Relaxed point defects in Hg2CdTeSe2 (Cmc21)

Each is one defect in a periodic cell, named by the atoms that it adds and removes. Nearby atoms may have rearranged, and its site needn't be the most stable one. Unless it was free, the lattice is the bulk crystal's, which may come from another functional.

Cd in place of one Se atom (Cd9Hg16Se15Te8, charge -1, atomic moments summing to 0.6 μB), loosely relaxed in r2SCAN+rVV10:
48
Lattice="0 7.655 -7.2613 0 7.655 7.2613 13.2524 0 0" pbc="T T T"
Cd 3.632 7.685 -4.813
Te 6.716 8.876 -4.713
Se 9.003 4.994 -4.648
Se 4.424 5.174 -4.612
Se 10.887 8.838 -4.615
Te 0.349 5.123 -4.518
Cd 6.784 6.137 -3.874
Hg 11.197 6.269 -3.765
Cd 12.974 10.145 -3.673
Hg 4.213 10.142 -3.633
Hg 8.878 10.313 -3.622
Hg 1.189 7.873 -3.36
Se 2.279 6.379 -1.106
Te 6.66 6.385 -1.052
Te 0.134 2.484 -0.969
Se 4.365 2.561 -0.983
Se 8.898 2.582 -1.029
Se 11.058 6.366 -1.032
Se 8.893 10.215 -0.96
Te 6.619 14.011 -1.049
Se 2.23 14.083 -1.003
Se 4.329 10.197 -0.931
Se 11.052 14.09 -0.937
Te 0.015 10.299 -0.839
Cd 6.639 1.439 -0.283
Cd 0.07 5.217 -0.274
Cd 6.616 9.092 -0.242
Hg 4.353 5.058 -0.092
Hg 8.926 5.077 -0.051
Hg 8.915 12.744 -0.066
Hg 11.037 1.335 -0.028
Hg 11.036 8.836 -0.039
Hg 4.292 12.701 -0.041
Cd 0.033 12.982 -0.036
Hg 2.263 8.722 0.075
Hg 2.268 1.247 0.48
Te 0.049 5.045 2.562
Se 4.414 4.979 2.609
Se 8.903 5.12 2.639
Te 6.562 8.939 2.583
Se 2.244 8.85 2.717
Se 11.059 8.855 2.661
Cd 6.615 6.215 3.397
Cd 0.005 10.084 3.443
Hg 8.888 10.141 3.548
Hg 2.343 6.301 3.652
Hg 11.081 6.374 3.66
Hg 4.303 10.268 3.671

Cd in place of one Se atom (Cd9Hg16Se15Te8, charge -3, atomic moments summing to 0.6 μB), relaxed in r2SCAN+rVV10:
48
Lattice="0 7.655 -7.2613 0 7.655 7.2613 13.2524 0 0" pbc="T T T"
Se 8.938 5.083 -4.674
Cd 1.221 7.969 -4.706
Se 4.392 4.988 -4.556
Se 11.118 8.897 -4.587
Te 6.43 9.043 -4.556
Te 0.287 5.244 -4.54
Cd 6.681 6.264 -4.015
Hg 8.87 10.07 -3.881
Hg 11.102 6.316 -3.677
Cd 13.208 10.267 -3.586
Hg 3.768 7.711 -3.502
Hg 2.742 10.5 -3.52
Se 4.481 2.611 -1.051
Se 2.125 6.4 -1.148
Te 6.579 6.365 -1.123
Se 8.87 10.247 -1.08
Se 2.257 14.001 -1.071
Te 0.221 2.51 -1.007
Se 10.966 6.39 -0.974
Se 4.41 10.146 -1.04
Te 6.493 14.008 -0.983
Se 8.886 2.594 -0.862
Se 11.03 14.104 -0.886
Te 0.02 10.165 -0.761
Cd 6.656 9.063 -0.258
Cd 13.24 5.2 -0.238
Cd 6.63 1.396 -0.091
Hg 4.166 5.152 -0.078
Hg 8.828 12.744 -0.141
Cd 0.048 12.907 -0.121
Hg 11.155 1.386 -0.045
Hg 10.898 8.904 -0.002
Hg 8.789 5.162 0.063
Hg 2.468 8.705 0.108
Hg 4.163 12.5 0.097
Hg 2.74 1.181 0.492
Se 4.529 4.899 2.536
Te 13.113 5.223 2.597
Te 6.762 8.838 2.573
Se 8.938 5.082 2.726
Se 2.276 8.755 2.748
Se 11.023 9.085 2.7
Cd 0.11 10.125 3.443
Cd 6.633 6.164 3.459
Hg 4.439 10.149 3.519
Hg 2.403 6.093 3.569
Hg 10.936 6.626 3.707
Hg 8.838 10.317 3.75

Cd in place of one Te atom (Cd9Hg16Se16Te7, charge -2), relaxed in r2SCAN+rVV10:
48
Lattice="0 7.655 -7.2613 0 7.655 7.2613 13.2524 0 0" pbc="T T T"
Se 8.875 5.048 -4.5
Se 4.374 5.112 -4.541
Te 13.198 5.102 -4.517
Se 2.229 8.806 -4.533
Te 6.569 8.918 -4.525
Se 10.809 8.879 -4.535
Cd 13.163 10.002 -4.134
Cd 6.645 6.197 -3.689
Hg 4.27 10.247 -3.52
Hg 2.222 6.266 -3.356
Hg 10.946 6.387 -3.379
Hg 8.721 10.352 -3.38
Hg 11.628 10.875 -1.676
Hg 0.072 8.461 -1.593
Se 4.355 2.486 -0.906
Se 8.829 2.636 -0.922
Te 6.662 6.302 -0.868
Se 2.227 14.011 -0.917
Te 6.728 14.038 -0.91
Te 13.147 2.552 -0.829
Se 11.064 6.642 -0.756
Se 8.887 10.038 -0.763
Se 4.293 10.183 -0.846
Se 2.348 6.552 -0.734
Se 11.198 13.931 -0.726
Cd 0.045 5.315 -0.172
Cd 6.634 1.437 -0.087
Cd 6.548 9.024 -0.082
Cd 0.279 12.316 -0.097
Hg 2.189 1.187 0.035
Hg 4.304 4.975 0.001
Hg 4.415 12.725 -0.017
Hg 10.795 1.109 0.06
Hg 9.089 5.136 0.09
Hg 8.95 12.555 0.054
Cd 1.763 9.94 0.186
Se 11.049 8.837 2.52
Se 4.428 5.061 2.732
Te 13.238 5.122 2.689
Se 2.137 8.925 2.701
Se 8.939 5.115 2.797
Te 6.597 8.972 2.752
Cd 6.662 6.251 3.508
Cd 13.13 10.031 3.61
Hg 9.071 10.139 3.638
Hg 4.243 10.255 3.644
Hg 2.3 6.413 3.652
Hg 11.023 6.598 3.9

Cd in place of one Te atom (Cd9Hg16Se16Te7, charge -4), relaxed in r2SCAN+rVV10:
48
Lattice="0 7.655 -7.2613 0 7.655 7.2613 13.2524 0 0" pbc="T T T"
Se 4.389 5.026 -4.629
Te 0.009 5.087 -4.616
Se 8.868 5.072 -4.622
Se 2.276 8.821 -4.628
Te 6.676 8.926 -4.624
Se 11.137 8.966 -4.418
Cd 6.61 6.198 -3.824
Hg 4.348 10.214 -3.625
Hg 2.298 6.335 -3.492
Hg 10.985 6.387 -3.536
Hg 8.939 10.26 -3.512
Cd 0.185 10.022 -3.378
Hg 11.587 10.677 -1.12
Se 2.261 14.044 -1.093
Se 4.427 2.602 -1.007
Te 6.673 6.259 -0.99
Se 4.304 10.127 -0.955
Te 6.638 14.005 -1.015
Te 0.036 2.525 -0.919
Se 8.862 2.517 -0.913
Se 10.968 6.452 -0.896
Se 2.259 6.588 -0.876
Se 8.721 10.068 -0.879
Cd 1.557 10.174 -0.921
Se 11.114 14.04 -0.838
Cd 6.604 1.391 -0.18
Cd 0.024 5.28 -0.239
Cd 0.185 12.603 -0.196
Hg 4.251 5.12 -0.067
Cd 6.491 8.943 -0.139
Hg 4.341 12.643 -0.068
Hg 8.926 12.588 -0.076
Hg 2.387 1.154 -0.009
Hg 9.03 4.997 0.072
Hg 10.988 1.196 0.18
Hg 12.907 8.43 0.24
Se 2.18 9.007 2.364
Te 13.224 4.994 2.633
Se 11.035 8.921 2.585
Se 4.358 5.068 2.65
Te 6.645 8.924 2.684
Se 8.924 5.097 2.756
Cd 6.614 6.202 3.401
Hg 2.18 6.592 3.439
Cd 0.012 10.018 3.532
Hg 4.208 10.091 3.58
Hg 11.107 6.561 3.749
Hg 9.031 10.222 3.668

Cd in place of one Te atom (Cd9Hg16Se16Te7, charge -3, atomic moments summing to 0.6 μB), relaxed in r2SCAN+rVV10:
48
Lattice="0 7.655 -7.2613 0 7.655 7.2613 13.2524 0 0" pbc="T T T"
Te 0.01 5.011 -4.717
Se 4.424 5.022 -4.613
Se 8.877 5.07 -4.584
Se 2.302 8.797 -4.588
Te 6.672 8.92 -4.609
Se 11.154 8.963 -4.41
Cd 6.631 6.211 -3.773
Hg 11.036 6.37 -3.58
Cd 0.235 10.164 -3.557
Hg 4.377 10.245 -3.607
Hg 2.272 6.238 -3.541
Hg 8.901 10.271 -3.506
Hg 11.551 10.668 -1.392
Cd 1.596 10.003 -1.022
Se 2.271 14.016 -1.042
Te 6.652 14.041 -1.009
Te 0.015 2.542 -0.928
Se 8.896 2.506 -0.86
Se 4.37 2.595 -0.943
Te 6.653 6.259 -0.944
Se 11.003 6.487 -0.942
Se 2.231 6.636 -0.939
Se 4.316 10.136 -0.932
Se 8.742 10.059 -0.853
Se 11.101 13.98 -0.796
Cd 0.033 5.305 -0.268
Cd 0.178 12.535 -0.316
Cd 6.598 1.434 -0.167
Hg 4.201 5.142 -0.075
Cd 6.507 8.951 -0.097
Hg 4.396 12.646 -0.056
Hg 2.295 1.152 0.023
Hg 9.061 5.027 0.02
Hg 8.863 12.563 -0.029
Hg 11.032 1.158 0.195
Hg 12.821 8.552 0.312
Se 2.224 8.98 2.415
Se 4.358 5.076 2.648
Te 13.225 5.121 2.606
Se 10.995 8.9 2.641
Se 8.929 5.087 2.727
Te 6.645 8.937 2.725
Cd 6.628 6.201 3.406
Hg 2.232 6.59 3.51
Cd 0.017 9.964 3.52
Hg 4.227 10.116 3.641
Hg 9.009 10.233 3.724
Hg 11.019 6.547 3.812

One Se vacancy (Cd8Hg16Se15Te8), relaxed in r2SCAN+rVV10:
47
Lattice="0 7.655 -7.2613 0 7.655 7.2613 13.2524 0 0" pbc="T T T"
Hg 1.902 8.613 -5.509
Se 10.968 8.928 -4.762
Se 4.412 5.038 -4.669
Te 13.173 5.099 -4.722
Te 6.595 8.893 -4.725
Se 8.875 5.104 -4.627
Cd 13.21 10.054 -3.942
Cd 6.619 6.208 -3.792
Hg 8.887 10.228 -3.677
Hg 2.253 6.017 -3.559
Hg 10.948 6.519 -3.635
Hg 4.75 10.552 -3.531
Te 0.025 10.212 -1.13
Te 0.307 2.409 -0.967
Se 8.817 2.578 -1.015
Se 2.295 6.367 -0.974
Te 6.604 6.425 -0.984
Se 11.06 6.393 -0.981
Se 4.36 10.249 -0.966
Se 8.897 10.236 -0.998
Te 6.612 14.028 -1.033
Se 11.043 14.079 -1.001
Se 4.082 2.365 -0.795
Se 2.224 14.393 -0.79
Hg 11.11 1.408 -0.282
Cd 6.505 1.478 -0.329
Cd 0.027 5.102 -0.315
Cd 0.09 12.939 -0.325
Cd 6.638 9.148 -0.153
Hg 4.195 12.811 -0.155
Hg 4.457 4.837 -0.129
Hg 8.898 5.07 -0.069
Hg 8.918 12.767 -0.055
Hg 2.201 8.851 -0.025
Hg 11.02 8.897 -0.013
Te 0.116 5.108 2.565
Se 8.842 5.078 2.619
Se 4.306 5.195 2.611
Se 2.273 8.959 2.614
Se 11.054 8.852 2.653
Te 6.584 9.017 2.659
Cd 6.616 6.297 3.395
Cd 0.005 10.066 3.49
Hg 11.031 6.296 3.59
Hg 8.954 10.249 3.56
Hg 2.23 6.561 3.831
Hg 4.333 10.274 3.867

One Se vacancy (Cd8Hg16Se15Te8, charge +2), relaxed in HSE06:
47
Lattice="0 7.655 -7.2613 0 7.655 7.2613 13.2524 0 0" pbc="T T T"
Te 6.549 8.857 -4.687
Se 4.441 5.083 -4.595
Se 8.88 5.093 -4.604
Te 13.173 5.165 -4.643
Se 10.918 8.821 -4.648
Cd 6.67 6.204 -3.71
Hg 8.81 10.159 -3.693
Cd 12.665 10.377 -3.625
Hg 10.908 6.405 -3.485
Hg 2.259 5.825 -3.44
Hg 4.832 10.522 -3.392
Se 4.449 2.641 -1.031
Te 13.174 2.561 -1.005
Se 8.877 10.219 -1.014
Te 6.699 14.044 -1.017
Se 11.007 14.008 -0.996
Se 8.889 2.601 -0.948
Se 2.261 6.394 -0.911
Te 6.671 6.376 -0.938
Se 11.007 6.41 -0.881
Te 13.24 10.193 -0.943
Se 4.423 10.263 -0.858
Se 2.278 14.01 -0.929
Hg 2.295 1.272 -0.688
Cd 6.651 1.423 -0.246
Cd 0.002 5.243 -0.18
Cd 13.247 12.909 -0.199
Hg 10.921 1.145 -0.071
Cd 6.684 9.067 -0.137
Hg 4.408 5.1 0.013
Hg 2.285 8.908 -0.025
Hg 10.927 8.908 0.044
Hg 8.917 12.666 -0.001
Hg 4.484 12.802 0.011
Hg 8.915 5.049 0.081
Te 0.012 5.186 2.624
Se 2.235 8.926 2.648
Se 8.861 5.031 2.714
Se 4.351 5.115 2.675
Te 6.698 8.927 2.653
Se 10.991 8.928 2.686
Cd 6.632 6.244 3.428
Cd 13.228 10.106 3.412
Hg 4.424 10.203 3.521
Hg 10.935 6.449 3.594
Hg 2.267 6.464 3.678
Hg 8.919 10.301 3.663

One Se vacancy (Cd8Hg16Se15Te8), relaxed in HSE06:
47
Lattice="0 7.655 -7.2613 0 7.655 7.2613 13.2524 0 0" pbc="T T T"
Hg 1.854 8.64 -5.572
Se 4.414 5.041 -4.659
Te 13.176 5.105 -4.71
Te 6.621 8.903 -4.712
Se 10.973 8.914 -4.739
Se 8.873 5.101 -4.636
Cd 13.163 10.096 -3.914
Cd 6.621 6.213 -3.783
Hg 8.9 10.227 -3.68
Hg 2.254 5.995 -3.551
Hg 10.947 6.499 -3.646
Hg 4.828 10.588 -3.502
Te 0.013 10.199 -1.109
Se 8.836 2.585 -1.031
Se 2.274 6.367 -0.971
Te 6.62 6.421 -0.982
Se 11.045 6.4 -0.99
Se 8.887 10.239 -1.001
Se 4.373 10.251 -0.955
Te 6.611 14.019 -1.018
Se 11.029 14.077 -1.018
Te 0.275 2.41 -0.948
Se 4.16 2.422 -0.846
Se 2.214 14.326 -0.822
Hg 11.085 1.386 -0.261
Cd 6.54 1.454 -0.316
Cd 0.008 5.105 -0.294
Cd 0.068 12.925 -0.309
Hg 4.449 4.886 -0.117
Hg 8.908 5.071 -0.075
Cd 6.638 9.134 -0.15
Hg 4.211 12.795 -0.145
Hg 8.923 12.766 -0.061
Hg 2.207 8.852 -0.019
Hg 11.005 8.901 -0.022
Te 0.094 5.127 2.568
Se 8.846 5.072 2.611
Se 4.329 5.195 2.62
Se 2.251 8.948 2.629
Se 11.047 8.867 2.639
Te 6.598 9.005 2.652
Cd 6.627 6.297 3.408
Cd 13.248 10.075 3.52
Hg 8.95 10.244 3.544
Hg 11.011 6.307 3.579
Hg 2.231 6.542 3.809
Hg 4.337 10.262 3.812

Te in place of one Se atom (Cd8Hg16Se15Te9, charge +2), loosely relaxed in r2SCAN+rVV10:
48
Lattice="0 7.655 -7.2613 0 7.655 7.2613 13.2524 0 0" pbc="T T T"
Te 6.526 8.806 -4.712
Se 9.083 5.026 -4.598
Te 0.418 5.793 -4.564
Te 1.826 8.243 -4.567
Se 10.812 9.064 -4.649
Cd 6.826 6.12 -3.843
Hg 11.042 6.604 -3.77
Cd 13.048 10.104 -3.76
Hg 8.65 10.28 -3.608
Hg 4.735 10.3 -3.335
Hg 3.233 5.926 -2.909
Te 13.168 2.625 -1.09
Se 10.952 6.402 -1.088
Te 6.625 6.417 -1.042
Se 8.797 10.214 -0.97
Te 6.715 14.05 -0.967
Se 10.988 14.104 -0.977
Se 4.255 2.572 -0.896
Se 8.799 2.65 -0.92
Te 13.09 10.363 -0.939
Se 4.342 10.293 -0.794
Se 2.326 6.38 -0.612
Cd 6.559 1.46 -0.273
Cd 13.176 5.315 -0.285
Hg 2.082 9.005 -0.204
Hg 4.32 12.942 -0.18
Hg 2.109 1.203 -0.077
Hg 10.904 8.816 -0.079
Cd 6.592 9.076 -0.109
Cd 13.249 13.062 -0.128
Hg 10.914 1.271 -0.044
Hg 8.881 5.136 0.041
Hg 8.954 12.662 0.018
Hg 4.647 4.962 0.207
Te 13.196 5.077 2.539
Se 2.3 8.998 2.526
Se 4.623 12.552 2.542
Se 10.96 8.903 2.597
Se 8.828 5.088 2.677
Te 6.685 8.887 2.68
Se 4.33 4.999 2.803
Hg 2.159 6.496 3.403
Cd 6.594 6.212 3.481
Cd 0.009 9.643 3.484
Hg 10.958 6.407 3.618
Hg 4.436 10.091 3.737
Hg 8.913 10.237 3.724
Se 2.192 6.428 6.091

Te in place of one Se atom (Cd16Hg32Se31Te17), relaxed in r2SCAN+rVV10:
96
Lattice="13.2524 -7.655 0 -13.2524 -7.655 0 0 -7.655 -14.5226" pbc="T T T"
Hg -4.363 -17.891 -14.506
Hg 4.366 -17.889 -14.508
Hg -2.266 -14.068 -14.506
Hg 2.263 -14.067 -14.509
Hg 10.988 -14.064 -14.511
Hg -4.358 -10.237 -14.508
Hg 4.362 -10.241 -14.509
Te -0.019 -17.821 -11.888
Te -6.594 -14.018 -11.887
Te 6.62 -14.03 -11.898
Te -0.016 -10.232 -11.888
Se -4.388 -17.879 -11.839
Se 4.401 -17.846 -11.841
Te -11.022 -14.054 -11.843
Se -2.249 -14.055 -11.845
Se 2.238 -14.059 -11.842
Se 10.948 -14.065 -11.845
Se 4.399 -10.265 -11.842
Se -4.379 -10.231 -11.842
Cd -6.63 -16.724 -11.075
Cd 6.647 -16.717 -11.073
Cd -0.007 -12.921 -11.073
Cd -0.137 -20.493 -11.029
Hg -2.285 -16.53 -10.872
Hg 2.263 -16.546 -10.875
Hg -4.348 -12.714 -10.873
Hg 4.361 -12.744 -10.872
Hg 8.857 -12.707 -10.87
Hg -2.264 -8.896 -10.875
Hg -8.815 -12.655 -10.831
Hg 2.27 -8.999 -10.831
Te -0.002 -12.759 -8.258
Te -6.624 -8.928 -8.259
Te 6.625 -8.928 -8.259
Se -2.251 -16.551 -8.21
Se 2.242 -16.556 -8.209
Se -8.854 -12.715 -8.174
Se -4.381 -12.724 -8.21
Se 4.381 -12.729 -8.209
Se 8.867 -12.724 -8.208
Se -2.248 -8.897 -8.21
Se 2.241 -8.921 -8.174
Te -0.018 -5.091 -8.226
Cd -0.006 -17.693 -7.44
Cd -6.614 -13.883 -7.434
Cd 6.626 -13.881 -7.449
Cd -0.014 -10.059 -7.437
Hg 2.265 -6.412 -7.253
Hg -2.269 -14.065 -7.246
Hg 2.262 -14.064 -7.249
Hg -8.889 -10.222 -7.237
Hg -4.363 -10.237 -7.245
Hg 4.372 -10.246 -7.238
Hg 8.888 -10.236 -7.244
Hg -2.282 -6.416 -7.233
Se -2.25 -14.062 -4.584
Se 2.243 -14.057 -4.582
Se -8.863 -10.232 -4.576
Se -4.381 -10.232 -4.579
Te -0.004 -10.198 -4.625
Se 4.385 -10.223 -4.577
Se 8.872 -10.232 -4.578
Te -6.616 -6.381 -4.637
Se -2.248 -6.408 -4.569
Se 2.243 -6.404 -4.582
Te 6.631 -6.376 -4.62
Te -0.008 -2.547 -4.628
Cd -0.007 -12.905 -3.833
Cd -6.621 -9.079 -3.81
Cd 6.631 -9.08 -3.812
Cd -0.002 -5.253 -3.814
Hg -4.359 -12.72 -3.614
Hg 4.371 -12.719 -3.646
Hg -10.989 -8.9 -3.642
Hg -2.269 -8.896 -3.61
Hg 2.263 -8.895 -3.615
Hg 10.985 -8.891 -3.612
Hg -4.363 -5.065 -3.613
Hg 4.361 -5.066 -3.616
Te -0.018 -12.748 -1.027
Se 4.408 -12.71 -0.987
Se -11.006 -8.925 -0.984
Te -6.627 -8.925 -0.992
Te 6.633 -8.926 -0.997
Te -0.001 -5.104 -0.997
Se 4.381 -5.075 -0.95
Se -4.381 -12.724 -0.949
Se -2.247 -8.9 -0.946
Se 2.244 -8.904 -0.946
Se 11.012 -8.898 -0.946
Se -4.377 -5.071 -0.948
Cd -0.003 -10.056 -0.188
Cd -6.62 -6.221 -0.181
Cd 6.628 -6.222 -0.188
Cd 0.003 -2.399 -0.183
Hg -10.973 -6.41 -0.112

Te in place of one Se atom (Cd8Hg16Se15Te9, charge +2), loosely relaxed in HSE06:
48
Lattice="0 7.655 -7.2613 0 7.655 7.2613 13.2524 0 0" pbc="T T T"
Te 6.55 8.813 -4.695
Se 10.823 9.048 -4.655
Se 9.074 5.028 -4.609
Te 0.375 5.85 -4.618
Te 1.769 8.276 -4.611
Cd 6.828 6.119 -3.83
Hg 11.02 6.604 -3.755
Cd 13.03 10.123 -3.753
Hg 8.682 10.27 -3.626
Hg 4.791 10.344 -3.325
Hg 3.156 5.956 -2.959
Se 2.2 14.08 -1.15
Te 13.163 2.616 -1.071
Se 10.972 6.413 -1.067
Te 6.63 6.408 -1.021
Se 8.794 10.218 -0.977
Te 6.696 14.043 -0.95
Se 10.981 14.101 -0.984
Se 4.272 2.562 -0.905
Se 8.807 2.644 -0.937
Te 13.109 10.346 -0.94
Se 4.351 10.297 -0.803
Se 2.332 6.394 -0.653
Cd 6.569 1.446 -0.262
Cd 13.194 5.306 -0.274
Hg 2.109 8.999 -0.194
Hg 4.311 12.932 -0.163
Cd 13.251 13.053 -0.152
Hg 2.114 1.203 -0.097
Hg 10.897 8.836 -0.072
Cd 6.591 9.075 -0.09
Hg 10.904 1.272 -0.049
Hg 8.892 5.134 0.032
Hg 8.957 12.665 0.001
Hg 4.63 4.961 0.202
Te 13.197 5.083 2.543
Se 2.283 8.956 2.548
Se 10.962 8.876 2.606
Se 4.614 12.569 2.578
Se 8.833 5.083 2.672
Te 6.681 8.894 2.692
Se 4.353 5.025 2.788
Hg 2.163 6.472 3.423
Cd 6.612 6.218 3.506
Cd 0 9.6 3.528
Hg 10.956 6.389 3.617
Hg 4.418 10.083 3.721
Hg 8.928 10.233 3.708

One interstitial Se atom (Cd8Hg16Se17Te8), loosely relaxed in r2SCAN+rVV10:
49
Lattice="0 7.655 -7.2613 0 7.655 7.2613 13.2524 0 0" pbc="T T T"
Te 0.154 5.116 -4.665
Se 8.887 5.163 -4.654
Te 6.587 8.874 -4.677
Se 4.31 5.15 -4.565
Se 2.259 8.982 -4.589
Se 11.077 8.8 -4.517
Cd 0.007 10.14 -3.86
Cd 6.603 6.189 -3.827
Hg 11.127 6.297 -3.648
Hg 4.405 10.268 -3.612
Hg 2.242 6.568 -3.517
Hg 8.814 10.066 -3.518
Se 8.931 2.056 -1.334
Te 0.042 2.515 -0.963
Se 10.934 6.196 -1.022
Te 6.636 6.277 -1.011
Te 0.006 10.091 -1.037
Se 4.403 10.082 -0.964
Se 2.312 13.976 -1.005
Se 4.388 2.473 -0.918
Se 2.235 6.34 -0.883
Se 8.908 10.138 -0.914
Te 6.553 13.879 -0.948
Se 11.114 14.001 -0.781
Hg 8.722 4.539 -0.57
Cd 6.657 1.306 -0.237
Cd 0.125 12.763 -0.22
Cd 13.22 5.213 -0.112
Hg 11.016 8.64 -0.077
Cd 6.665 8.984 -0.139
Hg 8.908 12.685 -0.081
Hg 2.251 1.1 0.026
Hg 4.363 4.959 -0.006
Hg 11.038 1.264 0.131
Hg 2.241 8.847 0.064
Hg 4.298 12.524 0.054
Se 9.651 4.192 1.972
Se 8.8 6.349 2.403
Se 11.259 9.111 2.55
Se 4.331 5.068 2.658
Te 13.011 5.201 2.704
Se 2.361 8.83 2.711
Te 6.536 9.056 2.655
Hg 8.983 10.269 3.224
Cd 6.435 6.317 3.536
Cd 0.234 10.134 3.487
Hg 2.096 6.283 3.566
Hg 4.296 10.386 3.709
Hg 10.913 6.875 3.975

One interstitial Se atom (Cd8Hg16Se17Te8, charge +2), loosely relaxed in r2SCAN+rVV10:
49
Lattice="0 7.655 -7.2613 0 7.655 7.2613 13.2524 0 0" pbc="T T T"
Se 2.328 9.863 -4.992
Te 0.045 5.317 -4.704
Se 3.813 8.041 -4.719
Se 10.963 8.815 -4.689
Se 8.943 5.083 -4.565
Se 4.546 4.808 -4.504
Te 6.227 9.032 -4.469
Cd 6.707 6.217 -3.837
Cd 13.201 9.888 -3.777
Hg 10.99 6.405 -3.491
Hg 9.385 10.472 -3.474
Hg 2.385 5.78 -3.331
Hg 4.206 11.283 -3.063
Te 12.953 2.647 -1.154
Se 4.34 2.401 -1.004
Te 6.604 6.332 -1.037
Se 8.797 10.222 -0.968
Te 13.112 10.171 -0.999
Se 10.992 13.958 -1.023
Se 2.27 14.086 -0.982
Se 8.741 2.53 -0.892
Se 10.999 6.43 -0.882
Te 6.623 13.982 -0.933
Se 2.27 6.242 -0.793
Se 4.22 10.215 -0.798
Hg 1.944 1.333 -0.388
Cd 6.536 9.027 -0.35
Cd 0.04 12.903 -0.281
Hg 10.85 1.105 -0.129
Hg 4.484 4.812 -0.05
Hg 8.89 5.043 -0.091
Cd 13.198 5.224 -0.082
Hg 2.028 8.756 -0.06
Cd 6.56 1.328 -0.038
Hg 10.844 8.895 0.113
Hg 8.909 12.704 0.058
Hg 4.335 12.804 0.158
Te 6.795 8.918 2.477
Se 8.804 5.047 2.598
Se 4.387 5.509 2.557
Se 2.184 9.022 2.608
Te 13.206 5.012 2.703
Se 10.978 8.933 2.731
Cd 13.199 10.242 3.285
Cd 6.717 6.341 3.525
Hg 10.925 6.406 3.552
Hg 2.041 6.601 3.614
Hg 4.512 9.884 3.629
Hg 8.876 10.285 3.735

One interstitial Se atom (Cd8Hg16Se17Te8, charge +1, atomic moments summing to 0.7 μB), loosely relaxed in r2SCAN+rVV10:
49
Lattice="0 7.655 -7.2613 0 7.655 7.2613 13.2524 0 0" pbc="T T T"
Se 3.123 8.058 -5.129
Se 8.84 5.137 -4.571
Te 13.159 5.104 -4.649
Se 10.98 8.859 -4.582
Te 6.571 8.979 -4.564
Se 4.38 4.981 -4.492
Cd 6.584 6.244 -3.82
Cd 13.067 10.121 -3.693
Hg 8.877 10.19 -3.617
Hg 10.933 6.415 -3.529
Hg 2.114 6.214 -3.432
Hg 4.659 10.695 -3.37
Se 2.286 13.85 -1.063
Se 4.426 2.54 -1.014
Te 13.144 2.532 -1.014
Te 6.656 6.36 -1.011
Se 8.87 10.221 -0.96
Se 8.855 2.571 -0.893
Se 10.997 6.357 -0.901
Se 4.362 10.182 -0.85
Te 13.154 10.168 -0.923
Te 6.622 14.028 -0.942
Se 10.966 14 -0.924
Se 2.246 6.335 -0.841
Hg 2.221 1.124 -0.693
Cd 6.655 9.041 -0.203
Cd 13.243 12.9 -0.207
Cd 6.631 1.402 -0.114
Cd 13.232 5.206 -0.102
Hg 10.912 1.142 0.024
Hg 4.443 4.984 -0.03
Hg 2.161 8.863 -0.001
Hg 8.856 12.667 0.048
Hg 8.868 5.055 0.068
Hg 10.881 8.816 0.079
Hg 4.441 12.685 0.144
Se 2.181 2.492 2.353
Se 4.497 5.312 2.628
Te 6.746 8.935 2.608
Se 8.905 5.036 2.715
Te 13.094 5.192 2.693
Se 2.237 8.927 2.675
Se 10.943 8.987 2.715
Cd 13.234 10.06 3.419
Cd 6.773 6.305 3.514
Hg 2.198 6.395 3.502
Hg 4.466 10.118 3.569
Hg 10.852 6.555 3.705
Hg 8.869 10.364 3.729

One interstitial Se atom (Cd8Hg16Se17Te8, charge +2), relaxed in HSE06:
49
Lattice="0 7.655 -7.2613 0 7.655 7.2613 13.2524 0 0" pbc="T T T"
Se 2.326 9.884 -5.023
Te 0.045 5.286 -4.69
Se 3.75 8.02 -4.734
Se 10.994 8.827 -4.671
Se 8.938 5.082 -4.564
Se 4.521 4.848 -4.513
Te 6.146 8.956 -4.503
Cd 6.697 6.196 -3.8
Cd 13.221 9.914 -3.769
Hg 10.994 6.403 -3.502
Hg 9.391 10.473 -3.484
Hg 2.377 5.777 -3.322
Hg 4.223 11.237 -3.083
Te 12.973 2.64 -1.144
Se 4.346 2.423 -1.017
Te 6.606 6.329 -1.006
Se 8.813 10.225 -0.973
Te 13.132 10.163 -0.994
Se 10.989 13.976 -1.015
Se 2.249 14.091 -0.991
Se 8.75 2.534 -0.899
Se 11 6.419 -0.889
Te 6.619 13.971 -0.934
Se 2.266 6.253 -0.795
Se 4.238 10.242 -0.8
Hg 1.969 1.329 -0.391
Cd 6.541 9.033 -0.338
Cd 0.031 12.895 -0.273
Hg 10.857 1.121 -0.121
Cd 6.56 1.325 -0.058
Hg 8.897 5.045 -0.076
Cd 13.206 5.219 -0.073
Hg 2.053 8.767 -0.06
Hg 4.468 4.825 -0.049
Hg 8.909 12.708 0.05
Hg 10.846 8.89 0.1
Hg 4.322 12.824 0.162
Te 6.768 8.918 2.494
Se 8.83 5.063 2.62
Se 4.392 5.469 2.567
Se 2.194 9.005 2.609
Te 13.209 5.03 2.706
Se 10.979 8.941 2.715
Cd 13.21 10.23 3.309
Cd 6.71 6.332 3.53
Hg 10.939 6.428 3.553
Hg 2.046 6.592 3.596
Hg 4.502 9.923 3.615
Hg 8.867 10.277 3.724
